Relaxed surfaces of Dy2O3 (Ia-3)

Miller indices refer to the conventional cell with roughly a = 10.6 Å. A slab's termination, or an adsorbate's site, needn't be the most stable one. Unless it was free, the lattice is the bulk crystal's, which may come from another functional.

A (111) slab with H2O added as an adsorbate (48 Dy, 2 H and 73 O atoms), relaxed in r2SCAN with the first 40 atoms held:
123
Lattice="14.9876 0 0 7.4938 12.9796 0 0 0 23.5628" pbc="T T F"
O 5.697 3.272 6.513
O 9.301 3.298 6.513
O 7.477 6.406 6.513
O 7.715 0.045 6.829
O 3.673 6.272 6.828
O 11.087 6.659 6.829
O 16.97 3.494 6.971
O 15.169 6.556 6.971
O 9.526 9.513 6.971
O 13.079 9.542 6.971
O 16.71 9.859 6.971
O 18.46 12.949 6.972
Dy 7.492 4.326 7.258
Dy 13.099 7.331 7.331
Dy 17.073 7.679 7.331
Dy 14.785 10.946 7.331
Dy 5.958 1.29 7.405
Dy 10.887 4.515 7.405
Dy 5.63 7.172 7.405
Dy 9.369 1.358 7.553
Dy 3.984 4.183 7.553
Dy 15.086 4.402 7.557
Dy 9.123 7.435 7.553
Dy 11.254 10.69 7.557
Dy 18.617 10.864 7.557
Dy 12.797 0.894 7.771
Dy 1.868 1.447 7.771
Dy 7.81 10.636 7.771
O 14.673 2.106 7.882
O 20.81 11.654 7.88
O 9.473 12.195 7.881
O 12.995 5.079 8.168
O 19.075 8.714 8.168
O 12.887 12.163 8.167
O 3.974 1.889 8.317
O 11.36 2.497 8.317
O 7.141 8.59 8.317
O 7.423 2.335 8.594
O 9.25 5.261 8.595
O 5.802 5.381 8.594
O 16.73 7.555 9.494
O 13.209 7.685 9.483
O 15.069 10.7 9.488
O 15.325 4.391 9.725
O 11.122 10.505 9.718
O 18.508 11.076 9.718
O 9.532 0.821 9.862
O 13.015 0.804 9.944
O 3.466 4.311 9.887
O 9.496 7.841 9.852
O 7.769 10.87 9.939
O 1.689 1.295 9.959
Dy 14.68 2.306 10.326
Dy 18.515 8.8 10.314
Dy 13.081 11.641 10.321
Dy 20.646 11.564 10.314
Dy 13.328 5.521 10.352
Dy 9.625 12.074 10.397
Dy 3.753 2.164 10.542
Dy 11.241 2.163 10.524
Dy 7.503 8.65 10.525
Dy 14.995 8.65 10.519
Dy 7.806 2.03 10.717
Dy 5.394 5.231 10.749
Dy 9.331 5.737 10.734
Dy 16.902 5.66 10.743
Dy 11.462 8.484 10.684
Dy 16.619 11.796 10.734
O 5.812 3.03 11.133
O 9.483 3.488 11.086
O 12.962 3.491 11.208
O 7.216 6.499 11.179
O 20.445 9.476 11.187
O 11.525 12.976 11.235
O 18.862 6.815 11.349
O 14.649 12.916 11.339
O 11.441 6.258 11.37
O 13.293 9.747 11.537
O 14.916 6.613 11.568
O 16.8 9.609 11.565
O 15.079 1.999 12.467
O 9.154 11.83 12.55
O 20.758 12.03 12.467
O 11.146 1.833 12.744
O 7.793 8.841 12.729
O 3.527 2.437 12.761
O 10.951 8.691 12.768
O 17.097 5.145 12.901
O 16.995 12.232 12.891
O 9.134 5.555 13.043
O 7.812 2.206 13.181
O 5.568 5.137 13.237
Dy 5.638 2.895 13.304
Dy 9.684 3.428 13.269
Dy 7.305 6.768 13.405
Dy 5.797 9.843 13.408
Dy 3.515 0.107 13.531
Dy 13.092 3.021 13.515
Dy 18.75 6.598 13.509
Dy 14.893 12.91 13.501
Dy 11.174 6.543 13.635
Dy 19.104 12.807 13.639
Dy 15.021 0.08 13.687
Dy 16.542 3.063 13.665
Dy 15.16 6.382 13.731
Dy 12.931 9.621 13.699
Dy 16.88 9.973 13.724
Dy 9.468 9.926 13.77
O 5.512 0.828 14.097
O 11.489 4.406 14.097
O 13.219 7.457 14.095
O 5.463 7.829 14.095
O 16.9 7.763 14.088
O 14.827 10.747 14.088
O 14.773 4.293 14.236
O 18.902 10.659 14.233
O 11.338 11.002 14.286
O 13.213 1.032 14.526
O 1.788 1.055 14.547
O 7.456 10.905 14.768
O 9.418 7.747 14.892
H 7.238 10.938 15.704
H 9.368 7.682 15.849

A (111) slab with H2O added as an adsorbate (48 Dy, 2 H and 73 O atoms), relaxed in r2SCAN with the first 40 atoms held:
123
Lattice="14.9876 0 0 7.4938 12.9796 0 0 0 23.5628" pbc="T T F"
O 5.697 3.272 6.513
O 9.301 3.298 6.513
O 7.477 6.406 6.513
O 7.715 0.045 6.829
O 3.673 6.272 6.828
O 11.087 6.659 6.829
O 16.97 3.494 6.971
O 15.169 6.556 6.971
O 9.526 9.513 6.971
O 13.079 9.542 6.971
O 16.71 9.859 6.971
O 18.46 12.949 6.972
Dy 7.492 4.326 7.258
Dy 13.099 7.331 7.331
Dy 17.073 7.679 7.331
Dy 14.785 10.946 7.331
Dy 5.958 1.29 7.405
Dy 10.887 4.515 7.405
Dy 5.63 7.172 7.405
Dy 9.369 1.358 7.553
Dy 3.984 4.183 7.553
Dy 15.086 4.402 7.557
Dy 9.123 7.435 7.553
Dy 11.254 10.69 7.557
Dy 18.617 10.864 7.557
Dy 12.797 0.894 7.771
Dy 1.868 1.447 7.771
Dy 7.81 10.636 7.771
O 14.673 2.106 7.882
O 20.81 11.654 7.88
O 9.473 12.195 7.881
O 12.995 5.079 8.168
O 19.075 8.714 8.168
O 12.887 12.163 8.167
O 3.974 1.889 8.317
O 11.36 2.497 8.317
O 7.141 8.59 8.317
O 7.423 2.335 8.594
O 9.25 5.261 8.595
O 5.802 5.381 8.594
O 16.717 7.567 9.496
O 13.181 7.697 9.494
O 15.059 10.696 9.496
O 15.326 4.388 9.723
O 11.124 10.493 9.722
O 18.508 11.078 9.722
O 9.525 0.829 9.866
O 13.007 0.805 9.944
O 1.689 1.311 9.945
O 3.45 4.316 9.869
O 9.503 7.839 9.868
O 7.781 10.857 9.945
Dy 14.674 2.294 10.34
Dy 13.354 5.509 10.324
Dy 18.52 8.813 10.322
Dy 13.077 11.64 10.324
Dy 20.649 11.56 10.336
Dy 9.633 12.101 10.341
Dy 3.748 2.167 10.533
Dy 11.238 2.162 10.53
Dy 7.488 8.636 10.536
Dy 14.983 8.654 10.532
Dy 7.802 2.034 10.722
Dy 5.361 5.214 10.729
Dy 9.324 5.742 10.724
Dy 16.893 5.666 10.735
Dy 11.446 8.494 10.736
Dy 16.616 11.799 10.738
O 5.803 3.022 11.126
O 9.474 3.511 11.115
O 7.214 6.439 11.121
O 4.041 0.014 11.199
O 12.952 3.496 11.196
O 5.476 9.468 11.2
O 11.471 6.233 11.338
O 18.848 6.822 11.344
O 14.645 12.918 11.34
O 14.912 6.61 11.567
O 16.79 9.612 11.568
O 13.252 9.74 11.568
O 15.054 1.989 12.469
O 9.176 11.921 12.47
O 20.718 12.044 12.468
O 11.119 1.828 12.745
O 3.515 2.44 12.749
O 7.819 8.709 12.758
O 17.084 5.145 12.897
O 10.888 8.591 12.893
O 16.973 12.228 12.896
O 9.178 5.641 13.143
O 7.801 2.222 13.183
O 5.512 5.129 13.185
Dy 5.621 2.89 13.299
Dy 9.681 3.43 13.29
Dy 7.213 6.654 13.346
Dy 3.505 0.142 13.509
Dy 13.107 2.968 13.507
Dy 11.353 6.44 13.502
Dy 18.705 6.609 13.5
Dy 5.854 9.886 13.492
Dy 14.882 12.908 13.505
Dy 16.519 3.035 13.658
Dy 15.181 6.362 13.731
Dy 12.893 9.628 13.731
Dy 16.867 9.978 13.731
Dy 9.345 10.127 13.656
Dy 19.08 12.795 13.658
Dy 14.984 0.002 13.804
O 5.504 0.837 14.09
O 11.511 4.356 14.093
O 13.259 7.451 14.092
O 16.888 7.765 14.09
O 14.798 10.753 14.093
O 14.762 4.282 14.233
O 5.419 7.819 14.174
O 18.881 10.651 14.235
O 11.301 11.031 14.239
O 13.176 1.028 14.55
O 1.79 1.053 14.551
O 7.495 10.897 14.552
H 6.331 7.461 15.449
O 7.155 6.961 15.786
H 7.513 7.429 16.542

A (111) slab with H2O added as an adsorbate (48 Dy, 2 H and 73 O atoms), relaxed in r2SCAN with the first 40 atoms held:
123
Lattice="14.9876 0 0 7.4938 12.9796 0 0 0 23.5628" pbc="T T F"
O 5.697 3.272 6.513
O 9.301 3.298 6.513
O 7.477 6.406 6.513
O 7.715 0.045 6.829
O 3.673 6.272 6.828
O 11.087 6.659 6.829
O 16.97 3.494 6.971
O 15.169 6.556 6.971
O 9.526 9.513 6.971
O 13.079 9.542 6.971
O 16.71 9.859 6.971
O 18.46 12.949 6.972
Dy 7.492 4.326 7.258
Dy 13.099 7.331 7.331
Dy 17.073 7.679 7.331
Dy 14.785 10.946 7.331
Dy 5.958 1.29 7.405
Dy 10.887 4.515 7.405
Dy 5.63 7.172 7.405
Dy 9.369 1.358 7.553
Dy 3.984 4.183 7.553
Dy 15.086 4.402 7.557
Dy 9.123 7.435 7.553
Dy 11.254 10.69 7.557
Dy 18.617 10.864 7.557
Dy 12.797 0.894 7.771
Dy 1.868 1.447 7.771
Dy 7.81 10.636 7.771
O 14.673 2.106 7.882
O 20.81 11.654 7.88
O 9.473 12.195 7.881
O 12.995 5.079 8.168
O 19.075 8.714 8.168
O 12.887 12.163 8.167
O 3.974 1.889 8.317
O 11.36 2.497 8.317
O 7.141 8.59 8.317
O 7.423 2.335 8.594
O 9.25 5.261 8.595
O 5.802 5.381 8.594
O 16.72 7.562 9.493
O 13.184 7.692 9.492
O 15.06 10.695 9.493
O 15.325 4.386 9.722
O 11.122 10.492 9.724
O 18.506 11.077 9.72
O 9.526 0.83 9.866
O 13.005 0.808 9.943
O 1.688 1.307 9.947
O 3.452 4.311 9.868
O 9.503 7.835 9.865
O 7.778 10.862 9.943
Dy 14.676 2.293 10.341
Dy 13.353 5.506 10.326
Dy 18.522 8.807 10.321
Dy 13.077 11.638 10.324
Dy 20.646 11.563 10.332
Dy 9.628 12.096 10.363
Dy 3.746 2.162 10.532
Dy 11.238 2.164 10.531
Dy 7.494 8.653 10.532
Dy 14.989 8.65 10.525
Dy 7.803 2.031 10.722
Dy 5.357 5.208 10.727
Dy 9.322 5.744 10.727
Dy 16.895 5.662 10.737
Dy 11.452 8.491 10.725
Dy 16.617 11.797 10.736
O 5.803 3.018 11.123
O 9.472 3.517 11.118
O 7.204 6.453 11.135
O 4.04 0.01 11.201
O 12.954 3.493 11.198
O 5.475 9.471 11.186
O 11.464 6.226 11.343
O 18.848 6.811 11.339
O 14.645 12.916 11.339
O 14.913 6.609 11.565
O 16.792 9.608 11.564
O 13.263 9.735 11.559
O 15.057 1.985 12.471
O 9.172 11.91 12.495
O 20.725 12.043 12.463
O 11.118 1.829 12.745
O 3.516 2.434 12.749
O 7.833 8.737 12.74
O 17.084 5.136 12.892
O 10.911 8.591 12.876
O 16.977 12.227 12.891
O 7.805 2.217 13.182
O 5.521 5.116 13.194
O 9.165 5.65 13.173
Dy 5.623 2.882 13.296
Dy 9.68 3.433 13.291
Dy 7.187 6.693 13.318
Dy 3.506 0.136 13.507
Dy 13.11 2.967 13.509
Dy 11.349 6.441 13.514
Dy 18.718 6.607 13.504
Dy 5.837 9.868 13.477
Dy 14.884 12.905 13.505
Dy 16.521 3.031 13.661
Dy 15.188 6.354 13.729
Dy 12.924 9.619 13.722
Dy 16.873 9.971 13.727
Dy 9.412 10.064 13.683
Dy 19.086 12.793 13.652
Dy 0.005 -0.001 13.794
O 5.508 0.834 14.094
O 11.512 4.356 14.091
O 13.264 7.44 14.091
O 5.443 7.805 14.075
O 16.892 7.759 14.09
O 14.812 10.749 14.096
O 14.765 4.276 14.237
O 18.881 10.648 14.226
O 11.346 11.031 14.211
O 13.18 1.025 14.545
O 1.79 1.047 14.557
O 7.441 10.906 14.612
H 8.014 9.953 15.558
O 8.719 9.197 15.821
H 9.087 9.423 16.676

A (111) slab with H2O added as an adsorbate (48 Dy, 2 H and 73 O atoms), relaxed in r2SCAN with the first 40 atoms held:
123
Lattice="14.9876 0 0 7.4938 12.9796 0 0 0 23.5628" pbc="T T F"
O 5.697 3.272 6.513
O 9.301 3.298 6.513
O 7.477 6.406 6.513
O 7.715 0.045 6.829
O 3.673 6.272 6.828
O 11.087 6.659 6.829
O 16.97 3.494 6.971
O 15.169 6.556 6.971
O 9.526 9.513 6.971
O 13.079 9.542 6.971
O 16.71 9.859 6.971
O 18.46 12.949 6.972
Dy 7.492 4.326 7.258
Dy 13.099 7.331 7.331
Dy 17.073 7.679 7.331
Dy 14.785 10.946 7.331
Dy 5.958 1.29 7.405
Dy 10.887 4.515 7.405
Dy 5.63 7.172 7.405
Dy 9.369 1.358 7.553
Dy 3.984 4.183 7.553
Dy 15.086 4.402 7.557
Dy 9.123 7.435 7.553
Dy 11.254 10.69 7.557
Dy 18.617 10.864 7.557
Dy 12.797 0.894 7.771
Dy 1.868 1.447 7.771
Dy 7.81 10.636 7.771
O 14.673 2.106 7.882
O 20.81 11.654 7.88
O 9.473 12.195 7.881
O 12.995 5.079 8.168
O 19.075 8.714 8.168
O 12.887 12.163 8.167
O 3.974 1.889 8.317
O 11.36 2.497 8.317
O 7.141 8.59 8.317
O 7.423 2.335 8.594
O 9.25 5.261 8.595
O 5.802 5.381 8.594
O 16.727 7.555 9.493
O 13.205 7.684 9.484
O 15.066 10.698 9.488
O 15.323 4.39 9.726
O 11.12 10.504 9.718
O 18.506 11.075 9.717
O 9.53 0.819 9.862
O 13.014 0.804 9.943
O 3.463 4.31 9.887
O 9.494 7.841 9.853
O 7.767 10.87 9.939
O 1.688 1.294 9.959
Dy 14.679 2.305 10.326
Dy 18.511 8.8 10.313
Dy 13.078 11.639 10.322
Dy 20.644 11.564 10.312
Dy 13.326 5.519 10.352
Dy 9.622 12.072 10.397
Dy 3.751 2.162 10.542
Dy 11.239 2.161 10.524
Dy 7.5 8.649 10.522
Dy 14.991 8.649 10.519
Dy 7.803 2.027 10.716
Dy 5.389 5.228 10.748
Dy 9.328 5.734 10.732
Dy 16.899 5.659 10.743
Dy 11.458 8.483 10.686
Dy 16.616 11.795 10.733
O 5.809 3.027 11.134
O 9.48 3.485 11.084
O 12.96 3.49 11.208
O 7.212 6.497 11.174
O 20.441 9.476 11.185
O 11.522 12.972 11.237
O 18.856 6.813 11.35
O 14.646 12.913 11.339
O 11.438 6.256 11.371
O 13.287 9.744 11.539
O 14.912 6.612 11.569
O 16.797 9.608 11.565
O 15.076 1.997 12.467
O 20.756 12.03 12.465
O 9.15 11.826 12.552
O 11.144 1.831 12.744
O 7.784 8.841 12.723
O 3.523 2.433 12.762
O 10.94 8.68 12.774
O 17.091 5.142 12.901
O 16.992 12.23 12.891
O 9.127 5.549 13.036
O 7.808 2.203 13.181
O 5.563 5.131 13.24
Dy 5.634 2.89 13.305
Dy 9.679 3.426 13.266
Dy 7.296 6.765 13.398
Dy 5.794 9.843 13.404
Dy 3.511 0.1 13.532
Dy 13.088 3.019 13.513
Dy 18.741 6.594 13.51
Dy 14.891 12.907 13.501
Dy 11.165 6.542 13.628
Dy 19.101 12.805 13.639
Dy 15.018 0.078 13.686
Dy 16.539 3.059 13.666
Dy 15.153 6.378 13.731
Dy 12.928 9.619 13.702
Dy 16.876 9.97 13.724
Dy 9.458 9.916 13.775
O 5.508 0.821 14.096
O 11.484 4.406 14.092
O 13.211 7.455 14.095
O 5.455 7.826 14.085
O 16.892 7.76 14.089
O 14.824 10.745 14.088
O 14.77 4.289 14.236
O 18.898 10.658 14.232
O 11.33 10.995 14.289
O 13.21 1.031 14.526
O 1.785 1.05 14.547
O 7.449 10.903 14.768
O 9.353 7.728 14.875
H 7.241 10.929 15.706
H 9.298 7.622 15.829

A (111) slab (48 Dy and 72 O atoms), relaxed in r2SCAN with the first 40 atoms held:
120
Lattice="14.9876 0 0 7.4938 12.9796 0 0 0 23.5628" pbc="T T F"
O 5.697 3.272 6.513
O 9.301 3.298 6.513
O 7.477 6.406 6.513
O 7.715 0.045 6.829
O 3.673 6.272 6.828
O 11.087 6.659 6.829
O 16.97 3.494 6.971
O 15.169 6.556 6.971
O 9.526 9.513 6.971
O 13.079 9.542 6.971
O 16.71 9.859 6.971
O 18.46 12.949 6.972
Dy 7.492 4.326 7.258
Dy 13.099 7.331 7.331
Dy 17.073 7.679 7.331
Dy 14.785 10.946 7.331
Dy 5.958 1.29 7.405
Dy 10.887 4.515 7.405
Dy 5.63 7.172 7.405
Dy 9.369 1.358 7.553
Dy 3.984 4.183 7.553
Dy 15.086 4.402 7.557
Dy 9.123 7.435 7.553
Dy 11.254 10.69 7.557
Dy 18.617 10.864 7.557
Dy 12.797 0.894 7.771
Dy 1.868 1.447 7.771
Dy 7.81 10.636 7.771
O 14.673 2.106 7.882
O 20.81 11.654 7.88
O 9.473 12.195 7.881
O 12.995 5.079 8.168
O 19.075 8.714 8.168
O 12.887 12.163 8.167
O 3.974 1.889 8.317
O 11.36 2.497 8.317
O 7.141 8.59 8.317
O 7.423 2.335 8.594
O 9.25 5.261 8.595
O 5.802 5.381 8.594
O 16.717 7.566 9.495
O 13.179 7.695 9.495
O 15.06 10.694 9.495
O 15.324 4.388 9.722
O 11.124 10.49 9.722
O 18.509 11.077 9.722
O 9.526 0.829 9.866
O 13.005 0.806 9.943
O 1.688 1.31 9.944
O 3.446 4.312 9.866
O 9.503 7.835 9.866
O 7.782 10.86 9.943
Dy 14.674 2.294 10.341
Dy 13.353 5.508 10.325
Dy 18.525 8.81 10.325
Dy 13.079 11.638 10.324
Dy 20.648 11.561 10.341
Dy 9.636 12.101 10.341
Dy 3.745 2.162 10.532
Dy 11.238 2.162 10.531
Dy 7.492 8.652 10.532
Dy 14.986 8.652 10.531
Dy 7.803 2.03 10.722
Dy 5.348 5.203 10.722
Dy 9.324 5.743 10.722
Dy 16.892 5.666 10.739
Dy 11.447 8.494 10.738
Dy 16.618 11.796 10.738
O 5.802 3.015 11.119
O 9.472 3.518 11.119
O 7.201 6.445 11.119
O 4.043 0.012 11.196
O 12.951 3.495 11.196
O 5.481 9.469 11.196
O 11.462 6.227 11.34
O 18.847 6.814 11.34
O 14.647 12.915 11.34
O 14.911 6.61 11.567
O 16.792 9.609 11.567
O 13.254 9.738 11.567
O 15.054 1.99 12.468
O 9.181 11.922 12.468
O 20.72 12.043 12.468
O 11.117 1.827 12.746
O 3.516 2.434 12.746
O 7.842 8.714 12.746
O 17.085 5.141 12.895
O 10.896 8.589 12.894
O 16.976 12.225 12.894
O 7.804 2.217 13.181
O 5.511 5.109 13.181
O 9.161 5.649 13.181
Dy 5.622 2.878 13.292
Dy 9.68 3.43 13.292
Dy 7.173 6.668 13.292
Dy 3.506 0.141 13.509
Dy 13.108 2.966 13.509
Dy 11.355 6.44 13.506
Dy 18.717 6.614 13.506
Dy 5.861 9.869 13.509
Dy 14.885 12.902 13.505
Dy 16.519 3.034 13.658
Dy 15.186 6.358 13.731
Dy 12.898 9.625 13.731
Dy 16.871 9.973 13.731
Dy 9.354 10.132 13.657
Dy 19.083 12.789 13.657
Dy 7.492 12.978 13.805
O 5.508 0.83 14.091
O 11.511 4.355 14.09
O 13.262 7.446 14.09
O 5.457 7.791 14.092
O 16.892 7.762 14.091
O 14.802 10.748 14.092
O 14.762 4.28 14.233
O 18.884 10.645 14.234
O 11.31 11.032 14.235
O 13.176 1.026 14.549
O 1.792 1.052 14.549
O 7.506 10.899 14.549
